Relaxed structures from a DFT study of Ge on W's site at the 1/2⟨111⟩ edge dislocation in W (Im-3m)

They can include metastable forms and reference structures, such as a clean host or a free molecule. Learned potentials proposed many of the starting structures, and made any amorphous part.

The defect in the dipole's cell (GeW608), relaxed in PBEsol with the first 429 atoms held:
609
Lattice="39.8148 0 0 0.4843 31.2347 -2.5757 0 0 7.7272" pbc="T T T"
W 19.298 15.622 -1.289
W 0.711 15.689 -1.291
W 3.355 15.82 -1.294
W 16.659 15.759 -1.286
W 6.01 15.929 -1.294
W 14.012 15.882 -1.284
W 8.679 15.984 -1.291
W 11.351 15.967 -1.287
W 0.592 20.234 -1.29
W 3.272 20.339 -1.292
W 16.762 20.297 -1.286
W 5.967 20.417 -1.292
W 11.377 20.444 -1.288
W 14.076 20.389 -1.286
W 8.672 20.455 -1.29
W 0.388 24.712 -1.285
W 3.152 24.807 -1.289
W 16.925 24.777 -1.291
W 5.909 24.88 -1.291
W 8.663 24.918 -1.29
W 11.415 24.911 -1.289
W 14.168 24.861 -1.289
W 19.92 29.047 -1.291
W 40.011 29.091 -1.287
W 3.028 29.21 -1.289
W 17.08 29.177 -1.29
W 5.849 29.31 -1.29
W 14.257 29.289 -1.29
W 8.653 29.368 -1.291
W 11.45 29.361 -1.29
W 5.374 9.097 -0.057
W 7.901 9.272 -0.063
W 0.574 0.068 -0.001
W 17.627 0.074 -0.002
W 3.426 0.197 -0.001
W 14.772 0.211 -0.003
W 6.273 0.311 -0.003
W 11.928 0.324 0
W 9.102 0.365 -0.002
W 26.237 4.12 -0.001
W 29.012 4.095 0
W 31.789 4.123 0.001
W 23.455 4.192 0
W 34.573 4.195 0
W 20.657 4.295 0.002
W 37.372 4.295 -0.003
W 0.37 4.408 -0.006
W 17.84 4.415 0.005
W 3.21 4.536 -0.01
W 14.991 4.553 0.006
W 6.105 4.687 -0.01
W 12.079 4.715 -0.001
W 9.093 4.819 0
W 23.569 8.638 -0.002
W 26.292 8.576 -0.002
W 29.019 8.553 -0.001
W 31.748 8.574 0.001
W 34.474 8.634 0.002
W 20.855 8.729 0.001
W 37.193 8.722 -0.002
W 18.154 8.838 0.008
W 39.901 8.827 -0.008
W 2.76 8.949 -0.023
W 15.489 8.968 0.026
W 10.375 9.293 0.041
W 37.052 13.234 0.002
W 21.007 13.252 -0.003
W 18.364 13.384 -0.001
W 39.701 13.363 0
W 2.523 13.502 -0.004
W 15.731 13.528 0.002
W 5.157 13.643 -0.005
W 7.801 13.742 -0.004
W 13.098 13.666 0.002
W 10.452 13.753 0
W 18.472 17.949 0.001
W 39.592 17.923 -0.003
W 2.43 18.047 -0.005
W 5.097 18.148 -0.005
W 15.82 18.071 0.002
W 7.779 18.21 -0.003
W 10.468 18.217 0
W 13.151 18.166 0.002
W 2.308 22.552 -0.002
W 5.031 22.632 -0.004
W 15.933 22.578 -0.001
W 7.758 22.681 -0.003
W 10.486 22.687 -0.001
W 13.212 22.651 0
W 18.875 26.91 -0.005
W 39.164 26.873 0.003
W 2.158 26.983 0
W 16.072 27.02 -0.002
W 4.952 27.076 -0.002
W 7.733 27.134 -0.003
W 10.508 27.145 -0.002
W 13.285 27.104 -0.001
W 21.919 31.124 0
W 36.119 31.087 -0.002
W 38.972 31.217 -0.001
W 12.895 9.13 0.063
W 7.845 6.914 1.249
W 25.276 1.925 1.288
W 28.078 1.872 1.288
W 30.875 1.887 1.288
W 22.458 2.027 1.288
W 33.685 1.962 1.288
W 36.509 2.071 1.286
W 19.623 2.152 1.289
W 39.346 2.193 1.285
W 2.385 2.325 1.284
W 16.77 2.29 1.288
W 13.895 2.44 1.286
W 5.261 2.468 1.286
W 8.141 2.579 1.282
W 11.014 2.568 1.288
W 28.098 6.325 1.287
W 30.85 6.332 1.288
W 22.591 6.436 1.289
W 25.346 6.362 1.287
W 33.605 6.383 1.288
W 19.829 6.534 1.292
W 36.365 6.465 1.286
W 17.058 6.646 1.3
W 39.13 6.564 1.281
W 2.091 6.674 1.271
W 4.908 6.789 1.259
W 14.248 6.765 1.31
W 11.331 6.902 1.325
W 25.418 10.831 1.284
W 28.12 10.79 1.286
W 30.826 10.796 1.288
W 33.528 10.847 1.29
W 22.728 10.913 1.284
W 36.219 10.936 1.29
W 20.054 11.022 1.287
W 38.894 11.047 1.287
W 17.401 11.149 1.293
W 1.731 11.175 1.279
W 4.355 11.326 1.27
W 14.775 11.3 1.302
W 6.958 11.479 1.267
W 9.565 11.543 1.288
W 12.173 11.461 1.306
W 38.766 15.598 1.287
W 1.592 15.734 1.284
W 17.539 15.714 1.289
W 14.896 15.844 1.292
W 4.239 15.86 1.281
W 12.24 15.945 1.29
W 6.899 15.955 1.283
W 9.57 15.986 1.287
W 1.483 20.271 1.284
W 17.653 20.261 1.288
W 4.169 20.369 1.283
W 6.868 20.435 1.285
W 12.278 20.431 1.289
W 14.973 20.361 1.29
W 9.574 20.457 1.287
W 1.309 24.746 1.289
W 17.845 24.745 1.283
W 4.072 24.835 1.286
W 15.086 24.836 1.286
W 6.828 24.898 1.285
W 9.58 24.921 1.286
W 12.332 24.899 1.287
W 38.115 29.006 1.289
W 1.141 29.131 1.288
W 18.025 29.135 1.285
W 3.97 29.246 1.286
W 6.786 29.336 1.285
W 12.383 29.343 1.285
W 15.196 29.255 1.286
W 9.586 29.374 1.285
W 3.644 8.994 2.544
W 6.228 9.16 2.504
W 8.746 9.3 2.54
W 18.579 0.028 2.575
W 1.525 0.112 2.575
W 4.377 0.238 2.574
W 15.724 0.166 2.573
W 7.218 0.338 2.571
W 12.874 0.291 2.574
W 10.042 0.362 2.574
W 27.163 4.106 2.575
W 29.937 4.099 2.576
W 32.716 4.143 2.576
W 24.384 4.164 2.575
W 35.505 4.226 2.575
W 21.591 4.258 2.577
W 38.308 4.331 2.572
W 1.313 4.449 2.568
W 18.781 4.373 2.579
W 15.946 4.505 2.583
W 4.167 4.583 2.566
W 7.089 4.737 2.574
W 13.058 4.661 2.581
W 10.076 4.81 2.566
W 24.476 8.614 2.573
W 27.2 8.563 2.574
W 29.928 8.555 2.576
W 32.656 8.59 2.577
W 21.758 8.696 2.575
W 35.381 8.661 2.577
W 19.052 8.8 2.581
W 38.098 8.755 2.572
W 0.982 8.865 2.564
W 16.375 8.921 2.593
W 13.754 9.07 2.625
W 11.222 9.255 2.642
W 21.891 13.211 2.572
W 19.244 13.339 2.574
W 37.936 13.276 2.577
W 0.766 13.408 2.574
W 16.608 13.479 2.577
W 3.401 13.55 2.571
W 13.976 13.623 2.578
W 6.037 13.683 2.571
W 11.336 13.732 2.577
W 8.685 13.758 2.573
W 0.66 17.966 2.572
W 16.705 18.033 2.577
W 3.317 18.084 2.57
W 14.043 18.138 2.578
W 5.99 18.174 2.571
W 8.675 18.219 2.573
W 11.364 18.205 2.576
W 0.498 22.487 2.577
W 16.838 22.548 2.574
W 3.215 22.581 2.572
W 14.12 22.63 2.576
W 5.939 22.653 2.572
W 8.667 22.688 2.573
W 11.395 22.68 2.575
W 40.102 26.911 2.577
W 3.09 27.016 2.574
W 17.005 26.986 2.572
W 5.88 27.1 2.573
W 8.658 27.144 2.573
W 11.433 27.137 2.574
W 14.212 27.08 2.574
W 22.871 31.078 2.576
W 37.07 31.13 2.574
W 20.015 31.216 2.575
W 3.022 6.712 3.841
W 5.87 6.835 3.829
W 5.223 11.382 3.842
W 7.826 11.514 3.846
W 26.212 1.9 3.864
W 29.01 1.869 3.864
W 31.81 1.906 3.864
W 23.399 1.989 3.863
W 34.625 1.996 3.863
W 20.57 2.109 3.864
W 37.454 2.111 3.861
W 0.48 2.236 3.86
W 17.724 2.243 3.864
W 3.342 2.372 3.86
W 14.856 2.39 3.862
W 6.223 2.512 3.862
W 11.973 2.532 3.86
W 9.099 2.584 3.859
W 26.263 6.345 3.862
W 29.015 6.322 3.863
W 31.768 6.345 3.864
W 23.51 6.408 3.863
W 34.524 6.407 3.863
W 20.75 6.499 3.866
W 37.286 6.497 3.86
W 0.238 6.599 3.854
W 17.984 6.607 3.872
W 15.193 6.724 3.884
W 8.96 6.919 3.85
W 12.319 6.864 3.899
W 26.318 10.813 3.861
W 29.022 10.786 3.862
W 31.728 10.808 3.864
W 23.624 10.882 3.859
W 34.427 10.874 3.866
W 20.943 10.983 3.861
W 37.113 10.971 3.865
W 18.283 11.105 3.866
W 39.78 11.088 3.86
W 2.609 11.222 3.852
W 15.648 11.246 3.874
W 13.041 11.413 3.883
W 10.437 11.53 3.874
W 39.646 15.643 3.862
W 18.419 15.668 3.863
W 2.473 15.778 3.858
W 15.778 15.802 3.867
W 5.124 15.897 3.857
W 13.127 15.916 3.867
W 7.788 15.974 3.86
W 10.46 15.981 3.864
W 2.377 20.306 3.859
W 15.868 20.331 3.865
W 5.068 20.395 3.859
W 7.77 20.447 3.861
W 13.178 20.412 3.865
W 10.476 20.453 3.863
W 2.231 24.778 3.863
W 16.005 24.808 3.861
W 4.99 24.859 3.861
W 7.746 24.911 3.861
W 10.498 24.919 3.862
W 13.25 24.882 3.862
W 39.063 29.049 3.864
W 18.971 29.092 3.86
W 2.086 29.171 3.863
W 16.137 29.217 3.861
W 4.91 29.28 3.861
W 13.319 29.319 3.861
W 7.72 29.356 3.861
W 10.518 29.371 3.861
W 16.676 0.12 5.149
W 5.325 0.277 5.149
W 13.822 0.253 5.149
W 8.161 0.356 5.148
W 36.438 4.259 5.149
W 39.246 4.369 5.146
W 2.259 4.491 5.142
W 5.133 4.634 5.141
W 11.078 4.768 5.137
W 25.384 8.593 5.149
W 39.001 8.79 5.146
W 1.873 8.905 5.135
W 4.513 9.043 5.108
W 7.064 9.223 5.073
W 20.125 13.295 5.148
W 1.645 13.455 5.149
W 4.278 13.598 5.146
W 6.918 13.717 5.147
W 1.544 18.008 5.147
W 4.206 18.118 5.146
W 6.884 18.195 5.147
W 17.742 22.515 5.148
W 4.122 22.608 5.147
W 6.848 22.669 5.148
W 17.939 26.949 5.147
W 6.806 27.119 5.148
W 9.583 27.148 5.149
W 15.141 27.052 5.149
W 39.438 0.025 5.15
W 2.475 0.155 5.151
W 10.984 0.347 5.151
W 25.311 4.14 5.151
W 28.088 4.098 5.151
W 30.863 4.108 5.152
W 22.524 4.224 5.152
W 33.644 4.167 5.151
W 19.72 4.334 5.154
W 16.896 4.459 5.158
W 14.028 4.606 5.156
W 8.095 4.783 5.159
W 28.11 8.556 5.15
W 30.838 8.562 5.152
W 33.565 8.611 5.153
W 22.663 8.666 5.15
W 36.287 8.69 5.151
W 19.952 8.763 5.154
W 17.263 8.878 5.163
W 14.616 9.017 5.187
W 12.057 9.2 5.225
W 9.556 9.3 5.156
W 36.167 13.195 5.154
W 38.819 13.319 5.152
W 17.486 13.431 5.151
W 14.854 13.577 5.154
W 12.218 13.703 5.154
W 9.568 13.762 5.15
W 17.589 17.992 5.153
W 14.932 18.106 5.154
W 9.572 18.221 5.15
W 12.259 18.189 5.153
W 1.403 22.52 5.151
W 15.027 22.606 5.151
W 9.577 22.69 5.15
W 12.304 22.668 5.151
W 1.223 26.947 5.152
W 4.022 27.047 5.15
W 12.358 27.123 5.15
W 35.168 31.045 5.15
W 20.968 31.17 5.151
W 38.021 31.173 5.15
W 27.145 1.883 6.44
W 29.943 1.875 6.44
W 32.746 1.932 6.439
W 24.338 1.955 6.439
W 35.567 2.032 6.438
W 21.515 2.067 6.44
W 18.675 2.197 6.44
W 38.399 2.151 6.436
W 1.431 2.28 6.436
W 15.814 2.339 6.439
W 4.301 2.42 6.437
W 12.933 2.49 6.436
W 7.182 2.55 6.436
W 10.057 2.582 6.439
W 27.181 6.332 6.438
W 29.933 6.325 6.439
W 24.428 6.383 6.439
W 32.686 6.362 6.44
W 35.444 6.435 6.438
W 21.671 6.467 6.441
W 38.208 6.53 6.435
W 1.163 6.636 6.426
W 18.907 6.569 6.446
W 3.961 6.749 6.413
W 6.849 6.882 6.393
W 27.219 10.799 6.437
W 29.924 10.788 6.439
W 32.629 10.825 6.441
W 21.835 10.947 6.436
W 24.52 10.855 6.435
W 35.324 10.903 6.442
W 38.005 11.008 6.439
W 0.849 11.131 6.433
W 19.167 11.063 6.44
W 16.523 11.196 6.447
W 3.483 11.273 6.424
W 6.089 11.435 6.417
W 8.694 11.537 6.429
W 37.886 15.553 6.44
W 16.128 6.685 6.456
W 13.293 6.811 6.466
W 10.273 6.922 6.451
W 13.906 11.357 6.457
W 11.304 11.501 6.455
W 27.301 19.748 -1.305
W 29.901 19.705 -1.274
W 32.501 19.816 -1.26
W 24.691 19.889 -1.312
W 35.108 19.975 -1.272
W 22.076 20.052 -1.299
W 37.746 20.112 -1.283
W 19.43 20.181 -1.291
W 28.353 24.276 -1.287
W 25.313 24.43 -1.319
W 31.761 24.364 -1.251
W 34.634 24.493 -1.262
W 22.472 24.559 -1.307
W 37.432 24.606 -1.276
W 19.691 24.675 -1.297
W 28.541 28.653 -1.291
W 31.41 28.688 -1.287
W 25.666 28.751 -1.288
W 34.293 28.822 -1.288
W 22.784 28.903 -1.289
W 37.163 28.962 -1.286
W 26.555 22.058 -0.089
W 29.024 13.023 -0.001
W 31.712 13.049 0.002
W 23.665 13.139 -0.005
W 26.338 13.056 -0.003
W 34.389 13.126 0.003
W 26.378 17.538 -0.007
W 29.028 17.479 -0.001
W 31.679 17.525 0.005
W 34.316 17.649 0.005
W 23.744 17.671 -0.006
W 21.112 17.814 -0.002
W 36.95 17.789 0.002
Ge 29.033 21.947 -0.012
W 23.989 22.227 -0.043
W 34.07 22.201 0.045
W 36.719 22.338 0.016
W 21.335 22.367 -0.015
W 18.647 22.48 -0.006
W 39.407 22.451 0.005
W 30.502 26.45 -0.01
W 27.524 26.463 0.009
W 24.575 26.636 -0.007
W 33.459 26.608 0.008
W 21.703 26.784 -0.008
W 36.335 26.751 0.008
W 27.612 30.893 -0.002
W 30.433 30.884 0.002
W 24.775 30.989 0
W 33.268 30.964 0
W 31.508 22.037 0.091
W 25.471 15.331 1.283
W 28.136 15.264 1.286
W 30.808 15.27 1.29
W 33.472 15.349 1.292
W 22.819 15.443 1.283
W 36.122 15.466 1.291
W 20.179 15.577 1.286
W 28.16 19.712 1.273
W 30.759 19.733 1.305
W 25.559 19.836 1.26
W 33.37 19.866 1.311
W 22.952 20.002 1.272
W 35.983 20.024 1.299
W 20.314 20.14 1.282
W 38.63 20.154 1.29
W 29.641 24.275 1.283
W 26.272 24.381 1.254
W 32.718 24.406 1.322
W 23.406 24.518 1.263
W 35.57 24.531 1.308
W 20.613 24.638 1.276
W 38.355 24.643 1.297
W 29.496 28.649 1.291
W 26.627 28.706 1.288
W 32.37 28.729 1.287
W 23.742 28.853 1.287
W 35.252 28.87 1.288
W 20.872 29 1.285
W 27.385 21.985 2.486
W 24.85 22.175 2.521
W 27.232 13.039 2.573
W 29.92 13.025 2.576
W 24.553 13.105 2.571
W 32.606 13.07 2.578
W 35.278 13.159 2.578
W 27.261 17.514 2.569
W 29.913 17.485 2.579
W 24.622 17.625 2.569
W 32.554 17.569 2.58
W 35.193 17.695 2.58
W 21.99 17.767 2.572
W 37.829 17.835 2.576
W 19.353 17.905 2.576
W 29.854 21.94 2.616
W 22.227 22.324 2.551
W 34.946 22.251 2.607
W 19.545 22.444 2.569
W 37.611 22.377 2.588
W 28.522 26.416 2.575
W 31.492 26.495 2.573
W 25.543 26.583 2.571
W 22.654 26.738 2.567
W 34.424 26.659 2.582
W 37.282 26.793 2.582
W 19.815 26.87 2.57
W 28.552 30.879 2.576
W 31.376 30.902 2.578
W 25.722 30.951 2.575
W 34.218 31.003 2.575
W 32.361 22.081 2.657
W 26.422 19.784 3.836
W 23.823 19.946 3.844
W 27.276 24.334 3.827
W 24.355 24.478 3.838
W 21.542 24.599 3.847
W 26.355 15.298 3.86
W 29.027 15.26 3.863
W 31.699 15.289 3.866
W 23.701 15.402 3.858
W 34.357 15.385 3.868
W 21.058 15.531 3.86
W 37.004 15.509 3.866
W 29.03 19.696 3.862
W 31.638 19.769 3.891
W 34.238 19.92 3.883
W 21.197 20.096 3.855
W 36.862 20.069 3.872
W 18.543 20.222 3.862
W 39.516 20.195 3.864
W 30.745 24.321 3.902
W 33.681 24.453 3.891
W 36.502 24.569 3.88
W 18.768 24.71 3.857
W 39.28 24.678 3.869
W 27.586 28.671 3.861
W 30.451 28.66 3.866
W 24.706 28.8 3.864
W 33.33 28.773 3.862
W 36.208 28.916 3.865
W 21.827 28.953 3.862
W 28.129 13.028 5.15
W 25.445 13.079 5.147
W 22.777 13.174 5.147
W 28.142 17.49 5.147
W 25.504 17.585 5.146
W 22.867 17.718 5.146
W 28.21 21.944 5.098
W 25.703 22.108 5.075
W 23.111 22.278 5.122
W 20.444 22.407 5.139
W 23.611 26.689 5.144
W 20.757 26.829 5.144
W 26.669 30.917 5.149
W 30.817 13.034 5.152
W 33.5 13.094 5.155
W 30.794 17.505 5.156
W 33.436 17.606 5.157
W 36.071 17.742 5.155
W 20.234 17.861 5.15
W 38.71 17.879 5.15
W 30.678 21.97 5.24
W 33.21 22.15 5.21
W 35.828 22.296 5.177
W 38.509 22.415 5.157
W 29.507 26.409 5.155
W 26.535 26.514 5.153
W 32.489 26.56 5.155
W 35.383 26.707 5.159
W 38.224 26.834 5.156
W 29.494 30.875 5.151
W 32.321 30.931 5.153
W 23.824 31.032 5.152
W 27.246 15.277 6.435
W 29.917 15.261 6.44
W 32.584 15.318 6.442
W 24.584 15.364 6.434
W 35.24 15.424 6.443
W 21.938 15.487 6.435
